Relaxed structures from a DFT study of Te on Si's site in Si (Fd-3m)

They can include metastable forms and reference structures, such as a clean host or a free molecule. Learned potentials proposed many of the starting structures, and made any amorphous part.

A periodic cell (Si255Te, charge +1, net moment 1 μB), relaxed in DD-r2SCAN (8.5% exact exchange):
256
Lattice="-10.8755 10.8755 10.8755 10.8755 -10.8755 10.8755 10.8755 10.8755 -10.8755" pbc="T T T"
Si 9.515 9.517 -9.515
Si 10.879 8.161 -8.158
Si 8.156 10.876 -8.156
Si 9.523 6.805 -6.796
Si 6.797 9.517 -6.797
Si 6.799 14.95 -6.798
Si 5.438 5.445 -5.437
Si 16.311 5.438 -5.438
Si 8.156 8.157 -5.44
Si 13.593 8.156 -5.441
Si 10.874 10.874 -5.441
Si 8.156 13.592 -5.438
Si 5.443 16.305 -5.432
Si 4.086 4.1 -4.056
Si 9.519 4.08 -4.077
Si 6.798 6.801 -4.077
Si 12.235 6.795 -4.083
Si 4.077 9.517 -4.078
Si 9.514 9.517 -4.083
Si 6.789 12.236 -4.086
Si 4.077 14.95 -4.076
Si 5.438 2.72 -2.712
Si 16.311 2.718 -2.718
Si 8.155 5.436 -2.72
Si 13.59 5.424 -2.732
Si 2.715 5.452 -2.705
Si 5.435 8.157 -2.719
Si 10.87 8.151 -2.727
Si 2.718 10.876 -2.719
Si 8.142 10.872 -2.733
Si 5.437 13.592 -2.718
Si 2.722 16.3 -2.705
Si 4.08 1.362 -1.352
Si 9.523 1.36 -1.352
Si 14.953 1.358 -1.359
Si 20.389 1.358 -1.355
Si 1.36 4.08 -1.355
Si 6.798 4.08 -1.355
Si 12.235 4.074 -1.361
Si 17.674 4.075 -1.361
Si 4.078 6.805 -1.352
Si 9.515 6.796 -1.36
Si 14.961 6.775 -1.381
Si 1.36 9.517 -1.359
Si 6.792 9.517 -1.361
Si 4.077 12.235 -1.359
Si 9.494 12.243 -1.381
Si 1.358 14.946 -1.352
Si 6.793 14.955 -1.361
Si 4.077 17.671 -1.355
Si 1.357 20.389 -1.352
Si -0.001 0.001 0.003
Si 5.438 -0.001 0.003
Si 10.879 -0.001 0.004
Si 16.309 0.001 0.004
Si 2.717 2.72 0.003
Si 8.156 2.717 0.001
Si 13.593 2.716 -0.001
Si 0 5.438 0.002
Si 5.435 5.437 0.001
Si 10.87 5.43 -0.005
Si 16.313 5.431 -0.001
Si 13.571 8.115 -0.042
Si 2.717 8.161 0.004
Si 8.148 8.151 -0.005
Si 0.003 10.877 -0.001
Si 5.434 10.874 -0.001
Si 10.833 10.853 -0.042
Si 2.719 13.591 0.004
Si 8.149 13.595 -0.001
Si 0.002 16.314 0.001
Si 4.076 -1.358 1.361
Si 9.515 -1.358 1.36
Si 14.952 -1.358 1.361
Si 1.36 1.358 1.361
Si 6.797 1.359 1.361
Si 12.236 1.358 1.361
Si 17.672 1.358 1.36
Si -1.352 4.071 1.359
Si 4.077 4.078 1.361
Si 9.514 4.074 1.361
Si 14.956 4.071 1.357
Si 1.36 6.797 1.36
Si 6.792 6.795 1.361
Si 12.234 6.779 1.359
Si -1.353 9.514 1.357
Si 4.076 9.518 1.361
Si 9.498 9.515 1.359
Si 1.36 12.234 1.361
Si 6.789 12.237 1.357
Si -1.356 14.956 1.361
Si 4.077 14.954 1.36
Si 1.359 17.673 1.361
Si 5.433 -2.715 2.72
Si 10.874 -2.716 2.72
Si 16.314 -2.716 2.718
Si 2.718 0 2.719
Si 8.156 0 2.719
Si 13.594 0 2.719
Si 0.003 2.715 2.72
Si 5.433 2.715 2.718
Si 10.874 2.716 2.718
Si 16.314 2.716 2.72
Si -2.706 5.424 2.723
Si 2.718 5.438 2.719
Si 8.143 5.424 2.716
Si 13.594 5.424 2.719
Si 10.834 8.115 2.696
Si 0.003 8.156 2.72
Si 5.434 8.156 2.718
Si -2.706 10.876 2.719
Si 2.718 10.876 2.719
Si 8.143 10.876 2.719
Si 0.003 13.595 2.718
Si 5.434 13.595 2.72
Si -2.706 16.327 2.716
Si 2.718 16.313 2.719
Si 4.077 -4.078 4.077
Si 9.514 -4.074 4.078
Si 14.956 -4.071 4.081
Si 1.36 -1.358 4.077
Si 6.797 -1.359 4.077
Si 12.236 -1.358 4.077
Si -1.36 1.359 4.077
Si 4.076 1.358 4.077
Si 9.515 1.358 4.078
Si 14.952 1.358 4.077
Si 1.359 4.078 4.077
Si 6.789 4.071 4.079
Si 12.232 4.071 4.081
Si -1.356 6.795 4.078
Si 4.077 6.797 4.078
Si 9.494 6.776 4.086
Si 14.954 6.779 4.079
Si -4.061 9.515 4.079
Si 1.36 9.518 4.077
Si 6.789 9.514 4.081
Si -1.353 12.237 4.081
Si 4.076 12.233 4.077
Si 9.498 12.236 4.079
Si -4.057 14.976 4.086
Si 1.36 14.954 4.078
Si 6.792 14.956 4.078
Si 12.064 9.346 4.249
Si 10.87 -5.43 5.443
Si 8.156 -2.717 5.437
Si 13.593 -2.716 5.439
Si 5.438 0.001 5.435
Si 10.879 0.001 5.434
Si 16.309 -0.001 5.434
Si 2.719 2.72 5.435
Si 8.156 2.718 5.436
Si 13.595 2.716 5.439
Si 0.002 5.437 5.437
Si 5.437 5.438 5.436
Si 10.874 5.431 5.439
Si -2.712 8.151 5.443
Si 2.72 8.16 5.434
Si 8.149 8.156 5.439
Si 0.003 10.874 5.439
Si 5.434 10.877 5.439
Si -2.713 13.595 5.439
Si 2.717 13.591 5.434
Si 8.148 13.6 5.443
Si 0 16.313 5.436
Si 13.617 8.115 5.479
Si -5.396 10.853 5.48
Si 10.834 10.898 5.479
Si 9.515 -6.796 6.798
Si 6.798 -4.08 6.794
Si 12.235 -4.074 6.799
Si 4.08 -1.362 6.79
Si 9.523 -1.36 6.79
Si 1.357 1.362 6.79
Si 6.799 1.358 6.793
Si 12.235 1.358 6.797
Si -1.362 4.08 6.794
Si 4.077 4.08 6.793
Si 9.514 4.075 6.799
Si -4.078 6.796 6.798
Si 1.358 6.805 6.79
Si 6.793 6.796 6.799
Si 12.227 6.776 6.819
Si -6.797 9.515 6.815
Si -1.356 9.517 6.799
Si 4.077 9.517 6.797
Si 9.494 9.508 6.819
Si -4.057 12.243 6.819
Si 1.36 12.235 6.797
Si 6.792 12.234 6.799
Si 4.078 14.946 6.79
Si 2.718 0 8.143
Si 8.17 0.004 8.143
Si 5.443 2.724 8.149
Si 2.722 5.452 8.143
Si 10.87 -8.151 8.165
Si 8.155 -5.436 8.158
Si 5.438 -2.72 8.15
Si 10.876 -2.717 8.157
Si -0.001 2.72 8.15
Si 10.877 2.718 8.156
Si -2.718 5.436 8.158
Si 8.157 5.439 8.156
Si -5.433 8.151 8.165
Si 0.002 8.157 8.157
Si 5.437 8.159 8.156
Si 10.874 8.156 8.164
Si -8.157 10.876 8.17
Si -2.706 10.872 8.171
Si 2.718 10.876 8.157
Si 8.143 10.879 8.17
Si 0 13.592 8.157
Si 9.519 -4.08 9.515
Si 1.358 -1.36 9.498
Si 6.819 -1.367 9.494
Si 4.079 1.36 9.498
Si 9.52 1.359 9.514
Si 1.351 4.1 9.494
Si 6.798 4.079 9.515
Si -1.362 6.801 9.515
Si 4.077 6.802 9.514
Si 9.514 6.796 9.52
Si -4.077 9.517 9.521
Si 1.359 9.517 9.516
Si 6.789 9.515 9.524
Si 5.479 0.023 10.834
Si 2.741 2.761 10.834
Si 8.156 -8.157 10.878
Si 8.163 -2.72 10.875
Si 8.164 2.724 10.87
Si -5.439 5.437 10.878
Si -0.001 5.445 10.875
Si 5.443 5.446 10.87
Si -8.156 8.156 10.879
Si -2.719 8.157 10.878
Si 2.719 8.16 10.875
Si 8.156 8.159 10.876
Si 4.25 -1.531 12.063
Si 1.187 1.532 12.063
Si 6.819 -4.1 12.227
Si 6.815 1.36 12.234
Si -1.382 4.1 12.227
Si 4.079 4.096 12.234
Si -4.087 6.805 12.235
Si 1.357 6.804 12.233
Si 6.799 6.802 12.236
Si 5.479 -2.761 13.617
Te 2.719 0.001 13.594
Si -0.042 2.761 13.617
Si 5.479 2.761 13.572
Si -2.733 5.452 13.598
Si 2.718 5.451 13.595
Si 1.358 4.096 14.955
Si 4.25 1.532 15.126
Si 2.695 2.761 16.355
Si 1.358 1.36 17.691

A periodic cell (Si255Te, charge +2), relaxed in r2SCAN:
256
Lattice="-10.8885 10.8885 10.8885 10.8885 -10.8885 10.8885 10.8885 10.8885 -10.8885" pbc="T T T"
Si 9.526 9.527 -9.525
Si 10.89 8.169 -8.167
Si 8.166 10.889 -8.166
Si 9.533 6.811 -6.803
Si 6.806 9.53 -6.805
Si 6.806 14.967 -6.807
Si 16.33 5.445 -5.445
Si 5.446 5.456 -5.442
Si 8.166 8.168 -5.447
Si 13.609 8.165 -5.449
Si 10.886 10.888 -5.449
Si 8.166 13.608 -5.445
Si 5.451 16.324 -5.437
Si 4.096 4.106 -4.06
Si 9.533 4.087 -4.079
Si 6.808 6.812 -4.079
Si 12.251 6.804 -4.088
Si 4.083 9.53 -4.082
Si 9.526 9.53 -4.088
Si 6.799 12.252 -4.089
Si 4.081 14.967 -4.082
Si 5.445 2.724 -2.711
Si 16.33 2.721 -2.722
Si 8.165 5.443 -2.723
Si 13.605 5.433 -2.734
Si 2.717 5.456 -2.71
Si 5.441 8.168 -2.722
Si 10.881 8.16 -2.731
Si 2.722 10.889 -2.722
Si 8.154 10.884 -2.734
Si 5.443 13.608 -2.722
Si 2.727 16.321 -2.71
Si 9.533 1.363 -1.355
Si 20.414 1.359 -1.356
Si 1.363 4.084 -1.356
Si 6.808 4.087 -1.355
Si 12.251 4.078 -1.362
Si 17.697 4.077 -1.365
Si 4.085 6.811 -1.355
Si 9.526 6.804 -1.362
Si 14.985 6.782 -1.384
Si 1.363 9.527 -1.362
Si 6.8 9.53 -1.362
Si 4.08 12.25 -1.362
Si 9.504 12.264 -1.384
Si 1.358 14.966 -1.355
Si 6.799 14.976 -1.365
Si 4.081 17.693 -1.356
Si 4.086 1.365 -1.35
Si 1.357 20.413 -1.35
Si -0.002 0.001 0.006
Si 5.445 -0.001 0.006
Si 10.89 -0.001 0.002
Si 16.33 0.001 0.002
Si 2.721 2.724 0.006
Si 8.166 2.72 0.001
Si 13.609 2.717 -0.001
Si 0.001 5.445 0.003
Si 5.441 5.444 0.001
Si 10.881 5.435 -0.007
Si 16.334 5.433 -0.002
Si 13.582 8.124 -0.042
Si 2.721 8.169 0.002
Si 8.156 8.16 -0.007
Si 0.005 10.89 -0.001
Si 5.438 10.888 -0.001
Si 10.845 10.86 -0.042
Si 2.723 13.609 0.002
Si 8.154 13.613 -0.002
Si 0.002 16.333 0.001
Si 4.082 -1.36 1.363
Si 9.526 -1.358 1.361
Si 14.97 -1.359 1.362
Si 1.361 1.36 1.363
Si 6.806 1.361 1.364
Si 12.25 1.359 1.362
Si 17.694 1.359 1.361
Si -1.356 4.078 1.359
Si 4.083 4.084 1.364
Si 9.526 4.078 1.363
Si 14.975 4.072 1.358
Si 1.363 6.805 1.361
Si 6.8 6.804 1.363
Si 12.251 6.78 1.363
Si -1.35 9.524 1.358
Si 4.081 9.528 1.362
Si 9.501 9.529 1.363
Si 1.363 12.249 1.362
Si 6.794 12.253 1.358
Si -1.357 14.973 1.363
Si 4.08 14.973 1.361
Si 1.36 17.693 1.364
Si 5.442 -2.72 2.723
Si 10.886 -2.717 2.723
Si 16.334 -2.717 2.721
Si 2.722 0 2.722
Si 8.166 0 2.722
Si 13.61 0 2.722
Si 0.002 2.72 2.723
Si 5.442 2.72 2.721
Si 10.886 2.717 2.721
Si 16.334 2.717 2.723
Si -2.711 5.433 2.727
Si 2.722 5.444 2.722
Si 8.154 5.433 2.717
Si 13.61 5.423 2.722
Si 10.845 8.124 2.694
Si 0.005 8.165 2.723
Si 5.438 8.165 2.721
Si -2.701 10.889 2.722
Si 2.722 10.889 2.722
Si 8.145 10.889 2.722
Si 0.005 13.612 2.721
Si 5.438 13.612 2.723
Si -2.711 16.345 2.717
Si 2.722 16.333 2.722
Si 9.526 -4.078 4.081
Si 14.975 -4.072 4.087
Si 1.361 -1.36 4.081
Si 6.806 -1.361 4.081
Si 12.25 -1.359 4.083
Si -1.362 1.361 4.081
Si 4.082 1.36 4.081
Si 9.526 1.359 4.084
Si 14.97 1.359 4.083
Si 1.36 4.084 4.081
Si 6.799 4.078 4.085
Si 12.246 4.072 4.087
Si -1.357 6.804 4.081
Si 4.08 6.805 4.084
Si 9.504 6.782 4.097
Si 14.969 6.78 4.082
Si -4.058 9.529 4.081
Si 1.363 9.528 4.083
Si 6.794 9.524 4.087
Si 4.081 12.249 4.083
Si 9.501 12.248 4.081
Si -1.35 12.253 4.087
Si -4.061 14.995 4.097
Si 1.363 14.973 4.084
Si 6.8 14.973 4.081
Si 12.094 9.372 4.239
Si 8.166 -2.719 5.443
Si 13.609 -2.717 5.446
Si 5.445 0.001 5.439
Si 10.89 0.001 5.442
Si 16.33 -0.001 5.442
Si 2.723 2.724 5.439
Si 8.166 2.721 5.442
Si 13.611 2.717 5.446
Si 0.002 5.444 5.443
Si 5.443 5.445 5.442
Si 10.886 5.433 5.446
Si 2.723 8.169 5.442
Si 8.154 8.165 5.446
Si 0.005 10.888 5.446
Si 5.438 10.89 5.446
Si -2.711 13.613 5.446
Si 2.721 13.609 5.442
Si 0.001 16.333 5.442
Si 10.881 -5.435 5.451
Si 13.638 8.124 5.487
Si -2.713 8.16 5.451
Si -5.402 10.86 5.487
Si 10.845 10.917 5.487
Si 8.156 13.618 5.451
Si 9.526 -6.804 6.807
Si 6.808 -4.087 6.799
Si 12.251 -4.078 6.806
Si 4.086 -1.364 6.794
Si 9.533 -1.363 6.8
Si 1.357 1.365 6.794
Si 6.806 1.359 6.8
Si 12.249 1.359 6.806
Si -1.365 4.087 6.799
Si 4.081 4.084 6.8
Si 9.523 4.077 6.809
Si -4.083 6.804 6.806
Si 1.358 6.811 6.8
Si 6.799 6.802 6.809
Si 12.235 6.782 6.829
Si -6.808 9.529 6.831
Si -1.357 9.53 6.806
Si 4.08 9.527 6.806
Si 9.504 9.514 6.829
Si 1.363 12.25 6.806
Si 6.8 12.248 6.806
Si -4.061 12.264 6.829
Si 4.085 14.966 6.8
Si 2.722 0 8.145
Si 10.881 -8.159 8.176
Si 8.165 -5.443 8.168
Si 5.446 -2.724 8.155
Si 10.889 -2.719 8.167
Si 8.177 0.005 8.155
Si -0.002 2.724 8.155
Si 5.451 2.729 8.157
Si 10.89 2.721 8.166
Si -2.722 5.443 8.168
Si 8.167 5.445 8.166
Si 2.727 5.456 8.155
Si -5.438 8.16 8.176
Si 0.002 8.168 8.167
Si 5.443 8.169 8.166
Si 10.886 8.165 8.178
Si -8.167 10.889 8.188
Si -2.711 10.884 8.178
Si 2.722 10.889 8.167
Si 8.154 10.894 8.178
Si 0.001 13.608 8.166
Si 9.533 -4.087 9.524
Si 1.362 -1.359 9.502
Si 6.828 -1.375 9.505
Si 4.081 1.359 9.502
Si 9.532 1.359 9.527
Si 1.347 4.106 9.505
Si 6.806 4.084 9.527
Si -1.365 6.812 9.524
Si 4.081 6.811 9.527
Si 9.523 6.802 9.534
Si -4.083 9.53 9.533
Si 1.36 9.53 9.527
Si 6.799 9.526 9.533
Si 4.083 12.247 9.527
Si 5.486 0.029 10.846
Si 2.75 2.765 10.846
Si 8.166 -8.167 10.891
Si 8.177 -2.724 10.887
Si 8.175 2.729 10.882
Si -5.446 5.444 10.891
Si -0.002 5.456 10.887
Si 5.451 5.454 10.882
Si -8.166 8.165 10.894
Si -2.722 8.168 10.891
Si 2.723 8.172 10.887
Si 8.166 8.169 10.89
Si 4.238 -1.516 12.095
Si 1.205 1.516 12.095
Si 6.828 -4.106 12.236
Si -1.385 4.106 12.236
Si -4.089 6.811 12.248
Si 1.357 6.817 12.246
Si 6.83 1.359 12.252
Si 4.081 4.109 12.252
Si 6.806 6.811 12.252
Si 5.486 -2.765 13.639
Te 2.722 0 13.611
Si -0.043 2.765 13.639
Si 5.486 2.765 13.582
Si -2.734 5.456 13.616
Si 2.722 5.466 13.611
Si 1.362 4.109 14.97
Si -6.806 6.805 14.969
Si 4.238 1.516 15.127
Si 2.693 2.765 16.376
Si 1.362 1.359 17.719

A periodic cell (Si255Te, charge +1, net moment 1 μB), relaxed in r2SCAN:
256
Lattice="-10.8885 10.8885 10.8885 10.8885 -10.8885 10.8885 10.8885 10.8885 -10.8885" pbc="T T T"
Si 9.527 9.528 -9.526
Si 10.892 8.17 -8.167
Si 8.166 10.889 -8.166
Si 9.534 6.813 -6.804
Si 6.805 9.529 -6.806
Si 6.807 14.967 -6.806
Si 16.33 5.445 -5.445
Si 5.444 5.451 -5.443
Si 8.166 8.167 -5.446
Si 13.609 8.166 -5.447
Si 10.887 10.887 -5.447
Si 8.166 13.608 -5.445
Si 5.449 16.325 -5.439
Si 4.091 4.105 -4.061
Si 9.531 4.085 -4.081
Si 6.806 6.809 -4.081
Si 12.25 6.803 -4.087
Si 4.082 9.529 -4.083
Si 9.525 9.528 -4.087
Si 6.797 12.25 -4.091
Si 4.082 14.967 -4.081
Si 5.444 2.723 -2.715
Si 16.33 2.721 -2.722
Si 8.164 5.443 -2.723
Si 13.606 5.43 -2.736
Si 2.718 5.458 -2.708
Si 5.442 8.167 -2.722
Si 10.883 8.161 -2.73
Si 2.722 10.889 -2.722
Si 8.152 10.885 -2.736
Si 5.443 13.608 -2.722
Si 2.725 16.319 -2.708
Si 4.085 1.363 -1.354
Si 9.534 1.362 -1.353
Si 14.971 1.36 -1.361
Si 20.413 1.36 -1.356
Si 1.362 4.085 -1.356
Si 6.806 4.085 -1.357
Si 12.25 4.079 -1.363
Si 17.695 4.079 -1.362
Si 4.083 6.813 -1.353
Si 9.526 6.804 -1.362
Si 14.979 6.783 -1.383
Si 1.362 9.528 -1.361
Si 6.8 9.528 -1.363
Si 4.081 12.249 -1.361
Si 9.505 12.258 -1.383
Si 1.36 14.964 -1.353
Si 6.801 14.973 -1.362
Si 4.082 17.692 -1.356
Si 1.358 20.414 -1.354
Si -0.001 0.001 0.003
Si 5.444 -0.001 0.003
Si 10.892 -0.001 0.004
Si 16.328 0.001 0.004
Si 2.72 2.723 0.003
Si 8.165 2.72 0.001
Si 13.609 2.719 -0.001
Si 0 5.445 0.002
Si 5.442 5.444 0.001
Si 10.883 5.436 -0.005
Si 16.333 5.437 -0.001
Si 13.587 8.124 -0.042
Si 2.72 8.17 0.004
Si 8.158 8.161 -0.005
Si 0.003 10.89 -0.001
Si 5.44 10.887 -0.001
Si 10.846 10.866 -0.042
Si 2.723 13.607 0.004
Si 8.159 13.611 -0.001
Si 0.002 16.333 0.001
Si 4.081 -1.359 1.363
Si 9.527 -1.36 1.362
Si 14.97 -1.359 1.363
Si 1.362 1.36 1.363
Si 6.805 1.361 1.362
Si 12.251 1.36 1.363
Si 17.693 1.36 1.362
Si -1.354 4.076 1.361
Si 4.082 4.083 1.362
Si 9.525 4.079 1.362
Si 14.973 4.076 1.359
Si 1.362 6.805 1.362
Si 6.8 6.803 1.362
Si 12.248 6.787 1.361
Si -1.354 9.525 1.359
Si 4.081 9.529 1.363
Si 9.509 9.527 1.361
Si 1.362 12.248 1.363
Si 6.797 12.252 1.359
Si -1.357 14.974 1.362
Si 4.081 14.972 1.362
Si 1.361 17.694 1.363
Si 5.44 -2.718 2.724
Si 10.887 -2.719 2.723
Si 16.333 -2.719 2.721
Si 2.722 0 2.722
Si 8.166 0 2.722
Si 13.61 0 2.722
Si 0.003 2.718 2.724
Si 5.44 2.718 2.721
Si 10.887 2.719 2.721
Si 16.333 2.719 2.723
Si -2.709 5.43 2.726
Si 2.722 5.444 2.722
Si 8.152 5.43 2.719
Si 13.61 5.431 2.722
Si 10.846 8.124 2.699
Si 0.003 8.166 2.723
Si 5.44 8.166 2.721
Si -2.709 10.889 2.722
Si 2.722 10.889 2.722
Si 8.152 10.889 2.722
Si 0.003 13.611 2.721
Si 5.44 13.611 2.723
Si -2.709 16.347 2.719
Si 2.722 16.333 2.722
Si 4.082 -4.083 4.082
Si 9.525 -4.079 4.082
Si 14.973 -4.076 4.086
Si 1.362 -1.359 4.082
Si 6.805 -1.361 4.082
Si 12.251 -1.359 4.082
Si -1.362 1.361 4.082
Si 4.081 1.36 4.082
Si 9.527 1.36 4.083
Si 14.97 1.36 4.082
Si 1.361 4.083 4.082
Si 6.797 4.076 4.084
Si 12.247 4.076 4.086
Si -1.357 6.803 4.082
Si 4.081 6.805 4.083
Si 9.505 6.783 4.092
Si 14.972 6.787 4.084
Si -4.066 9.527 4.084
Si 1.362 9.529 4.082
Si 6.797 9.525 4.086
Si 4.081 12.248 4.082
Si -1.354 12.252 4.086
Si 9.509 12.25 4.084
Si -4.062 14.994 4.092
Si 1.362 14.972 4.083
Si 6.8 14.974 4.082
Si 12.076 9.355 4.256
Si 10.883 -5.436 5.45
Si 8.166 -2.72 5.444
Si 13.609 -2.719 5.445
Si 5.445 0.001 5.441
Si 10.892 0.001 5.441
Si 16.328 -0.001 5.441
Si 2.723 2.723 5.441
Si 8.166 2.721 5.442
Si 13.611 2.719 5.445
Si 0.002 5.444 5.444
Si 5.443 5.445 5.442
Si 10.887 5.437 5.445
Si -2.715 8.161 5.45
Si 2.723 8.17 5.441
Si 8.159 8.166 5.445
Si 0.003 10.887 5.445
Si 5.44 10.89 5.445
Si -2.716 13.611 5.445
Si 2.72 13.607 5.441
Si 8.158 13.616 5.45
Si 0 16.332 5.442
Si 13.633 8.124 5.486
Si -5.403 10.866 5.486
Si 10.846 10.911 5.486
Si 9.526 -6.804 6.806
Si 6.806 -4.085 6.802
Si 12.25 -4.079 6.807
Si 4.085 -1.363 6.798
Si 9.534 -1.362 6.798
Si 1.358 1.363 6.798
Si 6.807 1.36 6.801
Si 12.25 1.36 6.806
Si -1.363 4.085 6.802
Si 4.082 4.085 6.801
Si 9.525 4.079 6.807
Si -4.083 6.804 6.806
Si 1.36 6.813 6.798
Si 6.801 6.804 6.807
Si 12.241 6.783 6.828
Si -6.805 9.527 6.823
Si -1.357 9.528 6.807
Si 4.081 9.528 6.806
Si 9.505 9.519 6.828
Si 1.362 12.249 6.806
Si 6.8 12.249 6.807
Si -4.062 12.258 6.828
Si 4.083 14.964 6.798
Si 10.883 -8.161 8.174
Si 8.164 -5.443 8.168
Si 5.444 -2.723 8.16
Si 10.889 -2.72 8.167
Si 2.722 0 8.153
Si 8.18 0.004 8.153
Si -0.001 2.723 8.16
Si 5.449 2.728 8.159
Si 10.89 2.721 8.166
Si -2.721 5.443 8.168
Si 8.167 5.446 8.165
Si 2.725 5.458 8.153
Si -5.439 8.161 8.174
Si 0.002 8.167 8.167
Si 5.443 8.169 8.166
Si 10.887 8.166 8.174
Si -8.167 10.889 8.18
Si -2.709 10.885 8.18
Si 2.722 10.889 8.167
Si 8.152 10.892 8.18
Si 0 13.608 8.166
Si 9.531 -4.085 9.526
Si 1.36 -1.362 9.51
Si 6.827 -1.369 9.505
Si 4.083 1.362 9.51
Si 9.531 1.36 9.526
Si 1.352 4.105 9.505
Si 6.806 4.084 9.527
Si -1.363 6.809 9.526
Si 4.082 6.81 9.526
Si 9.525 6.804 9.531
Si -4.082 9.528 9.532
Si 1.361 9.529 9.528
Si 6.797 9.527 9.535
Si 5.486 0.023 10.847
Si 2.745 2.764 10.847
Si 8.165 -8.167 10.891
Si 8.173 -2.723 10.888
Si 8.174 2.728 10.883
Si -5.445 5.444 10.891
Si -0.001 5.451 10.888
Si 5.449 5.452 10.883
Si -8.166 8.166 10.892
Si -2.722 8.167 10.891
Si 2.723 8.17 10.888
Si 8.166 8.169 10.889
Si 4.256 -1.534 12.077
Si 1.188 1.534 12.077
Si 6.827 -4.105 12.242
Si 6.823 1.362 12.249
Si -1.384 4.105 12.242
Si 4.083 4.101 12.249
Si -4.091 6.813 12.249
Si 1.358 6.813 12.247
Si 6.807 6.81 12.251
Si 5.486 -2.764 13.634
Te 2.722 0 13.611
Si -0.043 2.764 13.634
Si 5.486 2.764 13.588
Si -2.736 5.458 13.614
Si 2.722 5.458 13.611
Si 1.36 4.101 14.973
Si 4.256 1.534 15.145
Si 2.699 2.764 16.375
Si 1.36 1.362 17.712
